Relaxed surfaces of Zr9C6In4 (R-3m)

Miller indices refer to the conventional cell with roughly a = 3.4 Å, c = 98.2 Å. A slab's termination, or an adsorbate's site, needn't be the most stable one. Unless it was free, the lattice is the bulk crystal's, which may come from another functional.

A (0001) slab (6 C, 4 In and 9 Zr atoms), relaxed in RPBE:
19
Lattice="3.3914 0 0 -1.6957 2.937 0 0 0 45.7202" pbc="T T F"
In 0 0 7.429
Zr 1.696 0.979 9.992
C 0 1.958 11.158
Zr 0 0 12.566
C 1.696 0.979 13.992
Zr 0 1.958 15.142
In 0 0 17.714
Zr 0 1.958 20.286
C 1.696 0.979 21.439
Zr 0 0 22.86
C 0 1.958 24.281
Zr 1.696 0.979 25.434
In 0 0 28.006
Zr 1.696 0.979 30.579
C 0 1.958 31.728
Zr 0 0 33.154
C 1.696 0.979 34.563
Zr 0 1.958 35.728
In 0 0 38.291

A (0001) slab with CO added as an adsorbate (25 C, 16 In, 1 O and 36 Zr atoms), relaxed in RPBE with the first 40 atoms held:
78
Lattice="6.7828 0 0 -3.3914 5.874 0 0 0 45.7202" pbc="T T F"
In 0 0 6.179
In 3.391 0 6.179
In -1.696 2.937 6.179
In 1.696 2.937 6.179
Zr 1.696 0.979 8.742
Zr 5.087 0.979 8.742
Zr 0 3.916 8.742
Zr 3.391 3.916 8.742
C 0 1.958 9.908
C 3.391 1.958 9.908
C -1.696 4.895 9.908
C 1.696 4.895 9.908
Zr 0 0 11.316
Zr 3.391 0 11.316
Zr -1.696 2.937 11.316
Zr 1.696 2.937 11.316
C 1.696 0.979 12.742
C 5.087 0.979 12.742
C 0 3.916 12.742
C 3.391 3.916 12.742
Zr 0 1.958 13.892
Zr 3.391 1.958 13.892
Zr -1.696 4.895 13.892
Zr 1.696 4.895 13.892
In 0 0 16.464
In 3.391 0 16.464
In -1.696 2.937 16.464
In 1.696 2.937 16.464
Zr 0 1.958 19.036
Zr 3.391 1.958 19.036
Zr -1.696 4.895 19.036
Zr 1.696 4.895 19.036
C 1.696 0.979 20.189
C 5.087 0.979 20.189
C 0 3.916 20.189
C 3.391 3.916 20.189
Zr 0 0 21.61
Zr 3.391 0 21.61
Zr -1.696 2.937 21.61
Zr 1.696 2.937 21.61
C 0 1.958 23.032
C 3.391 1.958 23.032
C -1.696 4.895 23.032
C 1.696 4.895 23.032
Zr 1.696 0.979 24.186
Zr 5.087 0.979 24.186
Zr 0 3.916 24.186
Zr 3.392 3.916 24.186
In 0 0 26.754
In 3.393 0 26.754
In -1.695 2.935 26.754
In 1.697 2.936 26.755
Zr 1.697 0.978 29.324
Zr 5.089 0.978 29.323
Zr 0.002 3.915 29.324
Zr 3.393 3.915 29.324
C 0.001 1.957 30.475
C 3.393 1.957 30.475
C -1.694 4.894 30.473
C 1.697 4.894 30.475
Zr -1.694 2.936 31.902
Zr 1.697 2.936 31.903
Zr -3.389 5.873 31.902
Zr 0.002 5.873 31.902
C 1.698 0.976 33.31
C 5.089 0.978 33.313
C 0 3.916 33.31
C 3.395 3.916 33.31
Zr 0 1.956 34.48
Zr 3.396 1.956 34.479
Zr -1.694 4.894 34.469
Zr 1.697 4.896 34.48
In 3.414 0.009 37.037
In 6.756 0.016 37.037
In 1.701 2.933 36.968
In 5.091 2.914 37.037
C 1.713 2.93 39.469
O 1.736 2.918 40.615

A (0001) slab with CO added as an adsorbate (25 C, 16 In, 1 O and 36 Zr atoms), relaxed in RPBE with the first 40 atoms held:
78
Lattice="6.7828 0 0 -3.3914 5.874 0 0 0 45.7202" pbc="T T F"
In 0 0 6.179
In 3.391 0 6.179
In -1.696 2.937 6.179
In 1.696 2.937 6.179
Zr 1.696 0.979 8.742
Zr 5.087 0.979 8.742
Zr 0 3.916 8.742
Zr 3.391 3.916 8.742
C 0 1.958 9.908
C 3.391 1.958 9.908
C -1.696 4.895 9.908
C 1.696 4.895 9.908
Zr 0 0 11.316
Zr 3.391 0 11.316
Zr -1.696 2.937 11.316
Zr 1.696 2.937 11.316
C 1.696 0.979 12.742
C 5.087 0.979 12.742
C 0 3.916 12.742
C 3.391 3.916 12.742
Zr 0 1.958 13.892
Zr 3.391 1.958 13.892
Zr -1.696 4.895 13.892
Zr 1.696 4.895 13.892
In 0 0 16.464
In 3.391 0 16.464
In -1.696 2.937 16.464
In 1.696 2.937 16.464
Zr 0 1.958 19.036
Zr 3.391 1.958 19.036
Zr -1.696 4.895 19.036
Zr 1.696 4.895 19.036
C 1.696 0.979 20.189
C 5.087 0.979 20.189
C 0 3.916 20.189
C 3.391 3.916 20.189
Zr 0 0 21.61
Zr 3.391 0 21.61
Zr -1.696 2.937 21.61
Zr 1.696 2.937 21.61
C 0 1.958 23.032
C 3.391 1.958 23.032
C -1.696 4.895 23.032
C 1.696 4.895 23.032
Zr 1.696 0.979 24.186
Zr 5.087 0.979 24.186
Zr 0 3.916 24.186
Zr 3.391 3.916 24.186
In 0 0 26.754
In 3.391 0 26.754
In -1.696 2.937 26.754
In 1.696 2.937 26.754
Zr 1.696 0.979 29.324
Zr 5.087 0.979 29.324
Zr 0 3.916 29.323
Zr 3.391 3.916 29.323
C 0 1.958 30.473
C 3.391 1.958 30.473
C -1.696 4.895 30.473
C 1.696 4.895 30.473
Zr 0 0 31.902
Zr 3.391 0 31.902
Zr -1.696 2.937 31.902
Zr 1.696 2.937 31.902
C 1.696 0.979 33.31
C 5.087 0.979 33.31
C 0 3.916 33.31
C 3.391 3.916 33.31
Zr 0 1.958 34.475
Zr 3.391 1.958 34.475
Zr -1.696 4.895 34.476
Zr 1.696 4.895 34.476
In 0 0.001 37.047
In 3.391 0 37.048
In -1.695 2.937 37.047
In 1.695 2.937 37.046
C 2.066 3.296 41.862
O 1.428 2.491 42.359
